Relaxed structures: amorphous SiO2/HfO2 with an oxide layer of 50% Pa and 50% Ti

Each slab has the added oxide between SiO2 below and HfO2 above. Learned potentials melted, quenched and relaxed it. DFT then relaxed only its middle, for up to 12 steps.

A slab (Hf24O114Pa4Si24Ti4), relaxed in r2SCAN:
170
Lattice="10.5 0 0 0 10.5 0 0 0 29" pbc="T T F"
O 9.397 2.346 5.035
O 8.346 4.826 5.042
O 0.727 4.237 5.068
Si 9.644 3.925 5.436
O 1.41 1.772 5.504
O 10.32 10.194 5.526
O 6.551 6.678 5.648
O 3.377 3.662 5.712
Si 10.37 1.303 5.821
Si 1.814 3.294 5.915
O 2.364 9.515 6.029
Si 7.235 5.285 6.158
O 6.019 4.172 6.303
O 4.699 8.564 6.254
Si 0.819 9.331 6.48
O 4.219 6.012 6.573
Si 5.361 7.169 6.64
Si 4.443 4.417 6.696
O 0.429 7.787 6.809
O 9.6 4.135 7.023
Si 3.451 9.07 7.158
O 9.992 1.498 7.402
O 1.483 3.366 7.513
O 7.773 5.666 7.668
O 2.749 7.837 7.995
O 0.869 9.965 7.98
Si 0.24 4.218 8.142
O 4.112 3.984 8.221
Si 1.226 7.245 8.157
O 5.928 7.349 8.168
O 4.053 10.207 8.161
O 0.948 5.666 8.253
Si 10.428 0.563 8.656
Si 6.909 6.297 8.894
O 8.97 10.438 9.139
O 6.348 0.498 9.153
Si 4.9 10.347 9.508
O 10.2 3.923 9.568
O 6.081 5.105 9.561
O 0.71 7.776 9.646
Si 4.742 4.234 9.699
Si 7.771 0.705 9.922
O 0.657 1.012 10.011
O 8.331 2.241 10.047
O 7.691 7.027 10.083
O 4.991 8.891 10.215
O 4.012 0.725 10.542
O 5.245 2.997 10.647
O 3.622 5.037 10.553
Si 9.394 3.232 10.736
Si 0.217 7.694 11.18
O 7.47 0.307 11.45
O 9.284 8.438 11.408
O 8.562 4.281 11.61
Si 7.878 7.652 11.579
Si 0.536 1.157 11.651
O 0.058 2.715 11.75
O 10.447 6.134 11.675
Si 5.046 8.488 11.776
O 4.449 7.028 12.045
Si 3.598 0.591 12.092
Si 3.864 5.523 12.089
O 2.009 0.818 12.219
O 6.611 8.45 12.151
Si 5.43 2.986 12.275
O 1.249 8.136 12.357
O 9.863 0.427 12.467
Si 9.234 5.417 12.513
O 4.223 9.652 12.613
O 8.063 6.494 12.709
O 6.858 2.52 12.836
O 4.925 4.463 12.766
O 4.298 1.876 12.897
O 2.472 5.503 12.884
Ti 8.127 1.088 12.987
O 10.01 4.979 13.87
O 7.22 0.028 14.11
Pa 1.25 6.743 14.055
O 9.327 2.309 14.329
O 1.908 3.402 14.578
O 3.244 7.354 14.646
O 2.912 0.253 14.655
O 9.771 7.581 14.77
Pa 3.335 2.167 15.316
O 5.271 3.284 15.472
Pa 10.386 3.452 15.475
O 5.632 8.706 15.63
Pa 3.527 9.026 15.715
O 1.328 8.69 15.831
Ti 6.697 10.17 15.778
O 1.158 5.606 15.974
O 4.902 0.602 16.198
Ti 9.994 8.592 16.162
O 7.691 1.561 16.336
O 1.331 1.703 16.272
O 8.331 4.362 16.265
Ti 6.813 3.208 16.379
O 8.405 9.579 16.364
O 9.918 7.393 17.676
O 6.455 4.747 17.793
O 3.295 7.397 17.763
O 10.308 10.045 17.838
O 3.061 10.058 17.835
O 3.236 2.103 17.896
O 10.031 2.116 17.936
O 3.216 4.83 17.866
O 10.181 4.839 17.948
Hf 8.522 0.637 18.029
O 6.144 2.321 17.964
Hf 8.307 5.815 18.017
Hf 1.464 5.882 17.996
O 6.626 7.219 17.983
O 6.592 10.184 17.988
Hf 1.379 0.85 18.142
Hf 4.832 0.726 18.313
Hf 4.871 6.011 18.311
Hf 3.069 8.625 19.445
Hf 6.686 8.614 19.432
Hf 10.153 8.579 19.44
Hf 3.148 3.416 19.452
Hf 6.56 3.404 19.54
Hf 10.102 3.411 19.457
O 1.414 4.483 19.591
O 8.304 4.504 19.555
O 8.447 9.694 19.573
O 1.351 7.179 19.706
O 1.381 9.739 19.71
O 4.834 9.674 19.671
O 8.261 1.935 19.811
O 1.366 1.981 19.844
O 4.857 4.557 19.781
O 4.821 7.187 19.924
O 8.431 7.155 19.851
O 4.81 1.959 19.982
O 3.1 3.067 21.551
O 6.601 3.068 21.552
O 10.095 3.071 21.554
O 3.1 8.318 21.564
O 6.601 8.32 21.565
O 10.093 8.322 21.566
O 3.102 0.54 21.749
O 6.603 0.54 21.752
O 10.101 0.542 21.752
O 3.103 5.793 21.755
O 6.604 5.793 21.757
O 10.103 5.795 21.759
Hf 1.352 1.656 22.035
Hf 4.854 1.655 22.035
Hf 8.351 1.658 22.037
Hf 1.352 6.908 22.049
Hf 4.854 6.907 22.048
Hf 8.352 6.911 22.052
Hf 3.103 4.318 23.138
Hf 6.603 4.317 23.14
Hf 10.102 4.319 23.141
Hf 3.102 9.573 23.144
Hf 6.602 9.573 23.146
Hf 10.101 9.575 23.147
O 1.351 3.025 23.506
O 4.852 3.024 23.507
O 8.351 3.025 23.512
O 1.349 8.279 23.519
O 4.851 8.278 23.52
O 8.349 8.279 23.527
O 1.353 0.22 23.566
O 4.851 0.22 23.567
O 8.352 0.222 23.569
O 1.356 5.465 23.572
O 4.853 5.464 23.57
O 8.354 5.466 23.573

A slab (Hf24O114Pa4Si24Ti4), relaxed in r2SCAN:
170
Lattice="10.5 0 0 0 10.5 0 0 0 29" pbc="T T F"
O 6.332 1.3 5.044
O 9.19 0.723 5.064
O 3.861 0.31 5.207
O 1.359 10.039 5.29
O 3.289 8.157 5.471
O 3.444 5.372 5.623
Si 7.74 1.018 5.818
Si 10.483 0.13 5.936
Si 4.929 1.329 5.897
Si 2.856 9.693 5.853
O 4.402 2.863 5.978
Si 3.821 6.833 6.25
O 5.456 6.79 6.267
O 7.414 4.981 6.537
O 1.947 3.514 6.623
Si 3.469 4.04 6.573
O 8.003 7.577 6.633
O 7.447 10.14 6.6
O 0.426 1.409 6.806
O 7.867 2.301 6.805
O 9.841 3.925 6.771
O 9.927 9.384 6.809
Si 6.879 6.454 6.962
Si 0.567 2.962 7.197
Si 8.284 3.799 7.232
Si 8.409 9.022 7.238
O 5.157 0.792 7.431
O 3.045 9.826 7.483
O 3.082 6.84 7.728
O 3.98 4.497 8.078
O 5.314 8.679 8.251
Si 4.472 10.071 8.257
O 6.716 6.516 8.581
O 0.556 2.949 8.815
O 8.104 3.951 8.824
O 8.279 9.181 8.83
Si 3.358 5.749 8.892
Si 5.65 7.477 9.35
O 2.082 5.004 9.528
O 4.19 0.038 9.794
Si 1.642 3.453 9.911
O 4.38 6.58 9.852
O 2.668 2.166 10.099
O 9.232 6.128 10.063
Si 8.223 4.806 10.181
Si 7.774 9.086 10.381
O 6.403 8.217 10.55
Si 3.208 0.804 10.836
O 6.722 5.026 10.766
O 7.51 0.064 10.942
O 1.917 10.336 11.181
O 8.93 3.904 11.35
Si 9.814 7.079 11.282
O 0.793 7.798 11.25
O 8.851 8.371 11.338
O 1.072 3.749 11.4
O 3.648 4.231 11.661
Si 1.497 9.011 12.114
O 3.916 1.088 12.28
O 6.609 2.106 12.289
Si 7.52 0.778 12.399
Pa 5.685 4.043 12.382
Si 2.268 4.165 12.497
O 9.734 6.117 12.596
O 9.065 1.273 12.678
Si 9.124 4.598 12.806
O 2.774 8.428 12.915
O 0.503 9.75 13.175
Pa 0.482 1.409 13.351
O 2.099 2.809 13.392
O 7.628 4.777 13.435
O 2.039 5.43 13.449
O 5.257 5.944 13.361
O 7.123 10.212 13.568
O 10.126 3.765 13.762
Si 4.044 1.538 13.888
O 4.569 3.089 13.949
O 7.954 7.473 14.356
Ti 6.654 6.219 14.568
Pa 3.156 7.181 14.638
O 5.199 0.803 14.73
O 2.736 0.912 14.717
Si 6.581 0.059 15.101
O 0.774 7.004 15.059
O 0.208 1.27 15.389
Ti 9.477 7.579 15.361
Pa 0.713 4.813 15.608
O 7.769 0.951 15.742
O 5.293 6.981 15.654
O 6.645 4.814 15.812
O 3.087 5.497 15.849
O 9.224 5.955 16.187
O 6.139 9.459 16.204
O 1.834 3.224 16.3
O 9.537 3.402 16.344
Ti 2.015 1.229 16.434
O 2.909 8.252 16.362
O 9.205 8.944 16.453
Hf 9.27 1.474 16.889
Hf 4.917 5.338 16.909
O 1.405 10.222 17.063
Hf 8.161 4.496 17.364
O 0.841 5.159 17.758
O 3.171 1.725 17.869
O 7.817 2.483 18.023
Hf 5.66 8.633 17.966
O 4.399 6.904 18.116
O 7.331 7.455 18.066
O 0.49 2.078 18.161
O 6.437 4.971 18.232
Hf 2.15 8.759 18.246
O 3.802 4.38 18.316
O 0.285 7.834 18.293
Hf 2.001 3.566 18.468
Hf 8.869 8.726 18.451
O 9.421 0.206 18.699
O 4.035 9.675 18.72
O 7.037 9.929 18.882
O 8.954 5.261 19.103
Hf 7.394 1.275 19.609
Hf 0.302 6.249 19.588
Hf 3.63 0.908 19.663
O 1.664 10.312 19.665
Ti 0.323 1.136 19.78
Hf 3.816 5.899 19.843
Hf 7.017 6.171 19.802
O 5.478 1.781 19.98
O 1.899 4.947 20.009
O 2.188 7.492 19.985
O 2.039 2.282 20.171
O 9.054 7.629 20.184
O 5.648 7.682 20.152
O 9.157 2.125 20.282
O 5.482 5.075 20.473
O 0.304 1.149 21.82
O 3.8 1.15 21.822
O 7.303 1.149 21.821
O 0.304 6.4 21.824
O 3.801 6.399 21.825
O 7.3 6.401 21.825
O 0.301 3.671 22.013
O 3.802 3.671 22.017
O 7.302 3.671 22.015
O 0.301 8.92 22.015
O 3.805 8.923 22.014
O 7.301 8.921 22.018
Hf 2.051 2.553 22.305
Hf 5.551 2.554 22.305
Hf 9.052 2.553 22.305
Hf 2.053 7.803 22.308
Hf 5.55 7.802 22.311
Hf 9.052 7.803 22.309
Hf 0.302 5.136 23.403
Hf 3.801 5.137 23.406
Hf 7.302 5.137 23.404
Hf 0.302 10.388 23.401
Hf 3.803 10.388 23.403
Hf 7.302 10.386 23.404
O 2.05 1.177 23.778
O 5.553 1.171 23.773
O 9.052 1.173 23.774
O 2.049 3.986 23.832
O 5.553 3.982 23.834
O 9.052 3.984 23.832
O 2.051 6.427 23.781
O 5.549 6.422 23.78
O 9.052 6.424 23.778
O 2.053 9.237 23.831
O 5.551 9.231 23.84
O 9.053 9.233 23.836

A slab (Hf24O114Pa4Si24Ti4), relaxed in r2SCAN:
170
Lattice="10.5 0 0 0 10.5 0 0 0 29" pbc="T T F"
O 3.067 4.83 5.046
O 4.667 7.1 5.114
O 5.625 4.54 5.166
O 2.52 8.545 5.241
O 5.421 1.825 5.426
O 1.335 2.779 5.455
O 0.708 10.421 5.498
Si 4.436 5.567 5.56
O 0.04 7.7 5.575
O 4.965 9.688 5.558
O 9.241 5.176 5.686
Si 4.02 8.399 5.85
O 3.071 0.876 5.947
O 7.597 3.036 5.925
Si 5.995 3.208 6.03
Si 1.106 8.886 5.958
Si 1.522 1.25 6.061
Si 2.011 4.146 6.088
Si 4.64 0.647 6.192
Si 10.241 6.297 6.354
O 1.077 5.396 6.542
Si 8.636 4.002 6.655
O 4.352 5.691 7.181
O 9.753 3.099 7.396
O 2.792 3.655 7.441
O 3.855 8.33 7.48
O 1.115 1.322 7.606
O 5.402 3.393 7.555
O 1.316 8.785 7.585
O 5.012 0.699 7.776
O 7.817 4.798 7.812
O 9.558 6.74 7.773
Si 4.153 4.334 8.04
Si 10.461 2.067 8.414
Si 2.661 8.774 8.502
Si 8.626 5.834 8.741
O 9.321 1.036 8.966
Si 4.14 0.873 9.183
O 2.997 10.214 9.161
O 7.609 6.917 9.345
O 3.469 2.312 9.554
O 3.973 4.667 9.626
O 2.616 7.609 9.642
O 0.6 2.732 9.695
O 9.601 5.204 9.884
O 9.117 9.194 10.128
O 6.488 9.024 10.204
Si 7.857 8.179 10.315
Si 9.103 0.306 10.4
O 5.129 0.709 10.438
Si 2.997 3.447 10.688
O 1.768 4.772 10.659
O 7.682 0.659 11.101
Si 0.144 4.993 11.124
Si 6.277 10.35 11.123
Pa 3.508 6.486 11.205
Si 0.528 2.304 11.277
O 10.274 0.877 11.397
O 2.086 2.374 11.675
O 5.586 6.362 11.817
O 8.023 7.534 11.783
O 10.261 3.596 11.899
O 3.86 4.023 12.01
O 3.76 8.398 11.968
O 0.165 6.262 12.119
Si 7.1 6.363 12.383
O 7.765 4.894 12.455
O 5.853 9.883 12.61
O 2.635 6.012 13.124
Si 4.514 9.173 13.182
Ti 3.136 4.201 13.765
O 3.551 10.315 13.783
O 7.145 6.682 14
Pa 0.658 6.793 14.21
O 1.448 8.79 14.18
Ti 8.078 4.672 14.292
O 8.286 2.885 14.369
O 4.821 8.061 14.357
O 1.482 3.932 14.475
O 7.976 0.221 14.603
O 9.633 5.388 14.798
Si 2.368 9.957 14.853
O 3.696 2.744 14.986
O 4.24 5.192 14.956
Ti 5.593 6.454 14.975
O 1.617 0.811 15.301
Si 7.914 1.671 15.342
O 9.613 7.996 15.271
O 6.606 4.742 15.532
Hf 1.803 2.657 15.997
O 1.816 6.573 15.959
O 3.161 9.342 16.147
O 6.467 9.387 16.145
O 6.513 1.987 16.177
Pa 8.594 9.442 16.212
Hf 5.018 3.575 16.313
O 9.175 1.333 16.363
O 5.673 7.074 16.649
Ti 4.83 8.91 16.711
O 2.904 4.045 17.043
O 0.874 2.398 17.844
Pa 2.641 6.083 17.807
O 0.046 9.973 17.882
O 4.731 2.474 17.996
O 4.968 5.016 18.013
O 8.233 7.805 17.996
O 4.962 10.235 18.039
O 0.705 5.069 18.157
O 7.91 10.442 18.192
O 7.992 2.49 18.325
O 8.082 5.288 18.313
Hf 9.716 1.347 18.372
O 4.105 7.814 18.369
Hf 6.312 1.344 18.483
Hf 6.426 6.426 18.506
O 1.193 7.535 18.627
Hf 9.803 6.495 18.717
Hf 0.813 9.266 19.611
Hf 1.111 3.671 19.67
Hf 4.47 3.738 19.698
Hf 8.015 9.131 19.746
Hf 4.566 9.245 19.74
Hf 8.025 3.848 19.793
O 6.311 7.978 19.801
O 2.816 5.288 19.909
O 2.789 2.71 19.983
O 6.216 2.698 20.044
O 9.847 2.733 19.952
O 9.689 7.986 20.095
O 2.697 9.976 20.061
O 6.243 0.02 20.199
O 9.707 0.071 20.184
O 6.263 5.26 20.203
O 9.717 5.263 20.262
O 0.994 4.09 21.85
O 7.991 4.089 21.849
O 0.993 9.34 21.848
O 4.491 9.338 21.849
O 7.992 9.339 21.847
O 4.491 4.088 21.851
O 0.994 1.367 22.043
O 4.493 1.366 22.044
O 7.992 1.366 22.042
O 0.993 6.616 22.043
O 4.493 6.615 22.046
O 7.994 6.615 22.042
Hf 2.742 0.253 22.333
Hf 6.242 0.253 22.332
Hf 9.743 0.254 22.331
Hf 2.742 5.502 22.335
Hf 6.242 5.502 22.334
Hf 9.743 5.503 22.334
Hf 0.993 2.838 23.432
Hf 4.493 2.838 23.434
Hf 7.993 2.838 23.433
Hf 0.993 8.089 23.433
Hf 4.494 8.088 23.434
Hf 7.993 8.088 23.43
O 2.74 4.133 23.809
O 6.242 4.134 23.809
O 9.742 4.131 23.806
O 2.74 9.383 23.807
O 6.243 9.384 23.806
O 9.741 9.382 23.804
O 2.744 1.691 23.857
O 6.243 1.692 23.857
O 9.742 1.691 23.856
O 2.743 6.942 23.859
O 6.244 6.943 23.856
O 9.743 6.941 23.858

A slab (Hf24O114Pa4Si24Ti4), relaxed in r2SCAN:
170
Lattice="10.5 0 0 0 10.5 0 0 0 29" pbc="T T F"
O 4.816 9.271 5.145
O 5.303 1.534 5.271
O 2.946 6.941 5.368
O 7.318 10.379 5.356
O 1.127 8.597 5.459
O 5.71 4.229 5.572
Si 5.718 0.02 5.718
O 1.994 0.681 5.788
O 0.053 6.23 5.935
O 5.503 6.865 5.853
Si 4.252 7.87 5.86
O 3.381 3.003 6.119
O 7.854 5.862 6.07
Si 1.434 7.113 6.053
O 9.991 10.393 6.062
O 0.699 2.908 6.228
Si 5.011 2.874 6.153
O 8.59 2.023 6.345
Si 1.025 9.971 6.287
Si 8.499 0.38 6.368
Si 6.28 5.552 6.359
Si 2.096 2.129 6.544
Si 9.253 5.872 6.903
Si 9.8 2.844 7.075
O 5.594 0.103 7.341
O 3.852 8.416 7.327
O 9.397 4.352 7.441
O 5.571 2.79 7.697
O 1.685 7.072 7.673
O 1.512 9.627 7.817
O 8.112 10.235 7.811
O 6.005 5.307 7.96
O 2.183 1.842 8.149
O 9.069 6.907 8.166
Si 2.499 8.381 8.209
O 10.091 1.973 8.412
Si 6.66 10.375 8.523
Si 5.738 3.947 8.836
Si 1.042 2.087 9.267
O 4.201 3.965 9.307
O 6.079 9.084 9.295
O 6.756 1.141 9.502
Si 8.793 6.891 9.818
O 2.671 8.244 9.789
O 1.518 3.526 9.884
O 6.714 4.018 10.097
O 9.079 5.335 10.294
O 7.263 7.111 10.335
Si 3.002 4.018 10.357
O 1.187 1.073 10.505
O 2.784 5.59 10.554
O 9.625 8.088 10.624
Si 6.053 8.159 10.618
O 8.661 2.567 10.697
Si 7.603 1.332 10.857
Si 8.16 4.114 10.856
Si 3.108 7.119 10.871
O 4.716 7.299 10.945
O 8.514 0.009 11.098
O 3.587 3.111 11.597
Si 9.48 9.326 11.718
O 6.211 9.152 11.88
O 6.374 1.523 11.962
Si 1.341 0.81 12.107
O 2.143 7.303 12.16
O 0.358 10.007 12.266
O 8.012 4.234 12.453
O 2.826 0.556 12.727
Ti 4.623 2.124 12.756
O 0.756 2.138 12.964
O 8.681 8.92 13.076
O 1.604 4.706 13.217
Si 1.64 6.35 13.371
O 8.312 1.524 13.7
O 5.587 3.307 13.695
Pa 6.923 9.976 13.662
Si 1.535 3.238 13.924
Ti 7.379 3.326 13.904
O 0.173 6.778 13.898
O 5.059 0.74 14.104
O 3.025 2.653 14.282
O 6.096 8.167 14.367
O 2.824 6.658 14.456
O 7.354 5.033 14.712
O 1.047 0.576 15.321
Pa 3.186 0.587 15.257
O 0.683 3.26 15.35
Pa 9.603 1.339 15.439
Pa 6.405 6.504 15.541
Ti 10.246 7.164 15.647
O 8.139 2.944 15.709
O 8.05 10.226 15.661
O 8.354 7.408 15.835
O 0.84 8.519 15.892
O 4.221 9.488 15.876
O 4.483 5.197 16.066
Ti 2.86 6.094 16.141
O 0.997 5.791 16.3
O 3.406 2.104 17.078
O 3.011 7.459 17.37
O 6.127 7.734 17.379
O 9.752 2.45 17.454
Hf 0.758 3.967 17.48
O 6.505 5.117 17.535
O 9.832 10.353 17.532
O 6.228 2.546 17.551
O 9.533 5.013 17.606
Hf 8.024 9.07 17.649
Hf 4.593 3.735 17.734
O 2.696 4.731 17.73
O 9.802 7.804 17.716
O 2.687 10.166 17.683
O 6.244 10.206 17.742
Hf 7.969 3.64 17.785
Hf 0.968 9.015 17.889
Hf 4.524 9.04 17.887
O 1.173 2.38 18.912
Hf 2.835 1.233 19.031
Hf 6.247 1.186 19.115
Hf 9.834 1.16 19.123
Hf 6.27 6.419 19.137
Hf 9.698 6.376 19.148
Hf 2.78 6.314 19.171
O 7.912 7.584 19.201
O 8.043 2.29 19.305
O 1.173 7.572 19.296
O 4.491 2.37 19.377
O 4.498 7.557 19.375
O 4.582 5.004 19.46
O 0.899 5.064 19.489
O 4.489 10.315 19.55
O 8.128 10.262 19.464
O 7.983 5.028 19.605
O 0.953 10.342 19.573
O 2.765 0.936 21.216
O 6.261 0.933 21.218
O 9.765 0.932 21.222
O 2.767 6.186 21.224
O 6.263 6.183 21.227
O 9.762 6.182 21.227
O 2.76 3.66 21.419
O 6.261 3.659 21.418
O 9.766 3.655 21.418
O 2.761 8.911 21.422
O 6.263 8.905 21.417
O 9.762 8.907 21.413
Hf 1.012 4.771 21.711
Hf 4.511 4.773 21.712
Hf 8.014 4.772 21.709
Hf 1.011 10.023 21.703
Hf 4.514 10.02 21.704
Hf 8.012 10.021 21.703
Hf 2.762 2.183 22.804
Hf 6.261 2.185 22.802
Hf 9.763 2.186 22.805
Hf 2.762 7.436 22.808
Hf 6.263 7.434 22.808
Hf 9.763 7.438 22.806
O 1.02 0.89 23.177
O 4.514 0.89 23.176
O 8.005 0.893 23.174
O 1.01 3.33 23.237
O 4.508 3.33 23.232
O 8.014 3.332 23.229
O 1.019 6.143 23.18
O 4.513 6.14 23.186
O 8.014 6.142 23.182
O 1.008 8.583 23.231
O 4.514 8.58 23.23
O 8.013 8.584 23.23

A slab (Hf24O114Pa4Si24Ti4), relaxed in r2SCAN:
170
Lattice="10.5 0 0 0 10.5 0 0 0 29" pbc="T T F"
O 3.835 1.949 5.072
O 5.42 7.312 5.071
O 7.179 9.641 5.233
O 4.566 9.791 5.154
O 4.214 4.76 5.319
O 2.009 0.063 5.506
O 2.869 7.014 5.61
O 0.617 8.298 5.563
Si 5.799 8.831 5.637
O 9.753 10.49 5.564
Si 3.579 0.453 5.715
O 0.619 5.64 5.698
Si 4.319 6.324 5.815
O 7.817 1.751 5.922
Si 3.627 3.347 5.918
Si 8.202 0.136 6.045
O 2.006 3.444 6.096
Si 0.658 9.84 6.06
O 9.778 3.491 6.206
Si 1.352 7.005 6.159
Si 0.667 4.243 6.529
Si 8.435 2.931 6.906
O 5.976 8.555 7.23
O 3.978 0.544 7.293
O 4.425 3.103 7.314
O 7.401 4.099 7.429
O 4.625 6.351 7.417
O 8.092 10.269 7.639
O 0.725 9.852 7.669
O 1.272 7.04 7.792
O 0.771 4.534 8.127
Si 4.677 1.736 8.152
Si 5.634 7.336 8.243
O 8.822 2.155 8.273
O 6.238 1.427 8.476
Si 7.788 0.97 8.687
Si 6.832 4.802 8.736
O 6.863 6.361 8.693
Si 0.787 5.98 8.929
Si 1.155 9.852 9.264
O 3.722 1.779 9.403
O 9.763 6.385 9.384
O 4.701 7.724 9.427
O 2.76 9.532 9.483
O 0.194 8.734 9.907
O 0.75 0.733 10.015
O 6.251 4.222 10.047
O 7.826 0.39 10.199
O 1.811 6.055 10.177
O 8.01 8.325 10.226
Si 4.05 8.931 10.32
Si 9.527 7.716 10.364
O 5.5 9.701 10.526
Si 7.112 9.563 10.909
Si 3.497 1.898 10.98
O 2.06 2.601 11.231
O 4.095 5.396 11.221
Si 0.729 1.638 11.396
O 4.734 2.803 11.439
Si 2.833 6.418 11.396
Si 5.254 4.306 11.478
O 3.391 7.961 11.45
O 9.918 2.533 11.681
O 3.53 0.504 11.778
O 9.905 7.247 11.838
O 7.195 9.344 12.487
O 0.864 0.836 12.82
O 6.084 4.423 12.809
O 2.105 6.407 12.868
Ti 0.105 6.965 13.5
Hf 9.693 2.283 13.688
O 8.479 0.717 13.784
Pa 3 0.771 13.941
O 2.913 9.158 13.906
O 3.802 2.716 13.959
O 9.701 5.579 13.989
O 4.961 7.065 14.032
O 8.225 3.63 14.214
Ti 3.301 7.447 14.184
O 9.796 8.398 14.284
O 5.323 0.73 14.373
O 0.887 2.956 14.484
Pa 5.795 3.04 14.565
Pa 7.691 9.552 14.598
O 7.513 6.52 14.908
Si 8.401 5.116 15.05
O 1.294 7.18 15.29
O 4.787 4.697 15.415
O 6.005 8.789 15.921
O 3.216 0.375 15.951
Hf 5.765 6.442 15.989
O 7.14 0.665 16.141
O 3.602 7.142 16.122
O 9.377 10.011 16.098
O 9.666 2.061 16.16
O 7.121 4.545 16.211
O 2.259 4.841 16.179
Ti 0.054 8.611 16.185
Hf 0.534 3.538 16.303
O 9.501 4.918 16.33
Hf 5.151 0.177 16.455
O 5.066 2.375 16.503
Si 2.178 6.428 16.478
O 9.393 7.576 16.989
Hf 3.864 3.805 17.235
Hf 8.684 0.912 17.459
O 2.015 2.724 17.51
O 1.143 9.251 17.506
O 4.757 5.515 17.905
O 1.495 6.501 17.901
O 7.076 6.495 17.926
Hf 8.216 4.519 18.024
O 7.574 2.552 18.168
O 7.834 9.483 18.341
O 10.1 3.527 18.393
O 5.307 0.457 18.464
Ti 8.543 7.721 18.617
O 10.227 0.754 18.952
O 4.292 3.107 19.065
O 9.289 5.883 19.134
O 4.892 8.085 19.304
Pa 1.06 2.498 19.441
Hf 5.731 6.345 19.504
Hf 0.989 9.558 19.463
Hf 6.075 2.465 19.557
Hf 6.217 9.572 19.615
Hf 0.692 6.316 19.68
O 10.011 8.186 19.654
O 6.909 4.398 19.86
O 2.089 0.75 20.105
O 1.708 4.482 20.097
O 7.119 0.853 20.237
O 7.263 7.742 20.159
O 1.963 7.887 20.164
O 0.726 2.61 21.772
O 5.972 2.626 21.771
O 0.73 6.113 21.773
O 5.975 6.115 21.771
O 0.723 9.619 21.767
O 5.973 9.613 21.764
O 3.25 2.62 21.97
O 8.5 2.619 21.965
O 3.253 6.117 21.967
O 8.505 6.114 21.96
O 3.25 9.618 21.959
O 8.497 9.615 21.97
Hf 2.135 0.867 22.253
Hf 7.388 0.868 22.252
Hf 2.137 4.368 22.258
Hf 7.384 4.368 22.256
Hf 2.138 7.868 22.25
Hf 7.386 7.862 22.252
Hf 4.721 9.617 23.347
Hf 4.721 2.619 23.357
Hf 9.971 2.615 23.354
Hf 4.723 6.118 23.356
Hf 9.97 6.113 23.354
Hf 9.973 9.614 23.352
O 0.764 0.863 23.726
O 6.014 0.869 23.719
O 0.764 4.363 23.728
O 6.015 4.37 23.73
O 0.765 7.87 23.72
O 6.015 7.868 23.723
O 3.574 0.866 23.778
O 8.825 0.868 23.78
O 3.574 4.371 23.787
O 8.823 4.368 23.782
O 3.574 7.871 23.777
O 8.824 7.86 23.78
